Relaxed crystal structures

SrZnSb2 (P4/nmm), relaxed in PBEsol:
{"group": "P4/nmm", "origin": 2, "cell": {"a": 4.364, "c": 11.191}, "sites": [["Sr", "2c", 0.25, 0.25, 0.2351], ["Zn", "2b", 0.75, 0.25, 0.5], ["Sb", "2a", 0.75, 0.25, 0], ["Sb", "2c", 0.25, 0.25, 0.6486]]}

SrMgSb2 (P4/nmm), relaxed in r2SCAN:
{"group": "P4/nmm", "origin": 2, "cell": {"a": 4.491, "c": 11.961}, "sites": [["Sr", "2c", 0.25, 0.25, 0.2189], ["Mg", "2b", 0.75, 0.25, 0.5], ["Sb", "2a", 0.75, 0.25, 0], ["Sb", "2c", 0.25, 0.25, 0.6498]]}

SrMgSbAs (P4/nmm), relaxed in r2SCAN:
{"group": "P4/nmm", "origin": 2, "cell": {"a": 4.355, "c": 11.519}, "sites": [["Sr", "2c", 0.25, 0.25, 0.2289], ["Mg", "2b", 0.75, 0.25, 0.5], ["Sb", "2a", 0.75, 0.25, 0], ["As", "2c", 0.25, 0.25, 0.6361]]}

BaMgSbAs (P4/nmm), relaxed in r2SCAN:
{"group": "P4/nmm", "origin": 2, "cell": {"a": 4.418, "c": 12.112}, "sites": [["Ba", "2c", 0.25, 0.25, 0.2329], ["Mg", "2b", 0.75, 0.25, 0.5], ["Sb", "2a", 0.75, 0.25, 0], ["As", "2c", 0.25, 0.25, 0.6265]]}

SrMgBiSb (P4/nmm), relaxed in r2SCAN:
{"group": "P4/nmm", "origin": 2, "cell": {"a": 4.579, "c": 11.961}, "sites": [["Sr", "2c", 0.25, 0.25, 0.2242], ["Mg", "2b", 0.75, 0.25, 0.5], ["Bi", "2a", 0.75, 0.25, 0], ["Sb", "2c", 0.25, 0.25, 0.6476]]}

SrZnSbAs (P4/nmm), relaxed in r2SCAN:
{"group": "P4/nmm", "origin": 2, "cell": {"a": 4.261, "c": 11.149}, "sites": [["Sr", "2c", 0.25, 0.25, 0.2406], ["Zn", "2b", 0.75, 0.25, 0.5], ["Sb", "2a", 0.75, 0.25, 0], ["As", "2c", 0.25, 0.25, 0.6333]]}

Sr2Mg2Sb3As (P4mm), relaxed in r2SCAN:
{"group": "P4mm", "cell": {"a": 4.422, "c": 11.759}, "sites": [["Sb", "2c", 0.5, 0, 0], ["Sr", "1a", 0, 0, 0.2241], ["Sb", "1b", 0.5, 0.5, 0.3573], ["Mg", "2c", 0.5, 0, 0.5108], ["As", "1a", 0, 0, 0.6433], ["Sr", "1b", 0.5, 0.5, 0.7772]]}

SrBi (P63/mmc), relaxed in r2SCAN:
{"group": "P6_3/mmc", "cell": {"a": 5.203, "c": 6.79}, "sites": [["Bi", "2a", 0, 0, 0], ["Sr", "2c", "1/3", "2/3", 0.25]]}

SrBi (Fm-3m), relaxed in r2SCAN:
{"group": "Fm-3m", "cell": {"a": 6.853}, "sites": [["Sr", "4a", 0, 0, 0], ["Bi", "4b", 0.5, 0.5, 0.5]]}

BaSrBi2 (Pmma), relaxed in r2SCAN:
{"group": "Pmma", "cell": {"a": 6.831, "b": 5.376, "c": 9.329}, "sites": [["Bi", "2a", 0, 0, 0], ["Bi", "2d", 0, 0.5, 0.5], ["Sr", "2e", 0.25, 0, 0.3332], ["Ba", "2f", 0.25, 0.5, 0.8329]]}

SrBi (Cmcm), relaxed in r2SCAN:
{"group": "Cmcm", "cell": {"a": 4.849, "b": 12.786, "c": 4.802}, "sites": [["Sr", "4c", 0, 0.1285, 0.25], ["Bi", "4c", 0, 0.4004, 0.25]]}

SrBi (P63/mmc), relaxed in r2SCAN:
{"group": "P6_3/mmc", "cell": {"a": 5.277, "c": 13.102}, "sites": [["Sr", "2a", 0, 0, 0], ["Sr", "2c", "1/3", "2/3", 0.25], ["Bi", "4f", "1/3", "2/3", 0.6303]]}
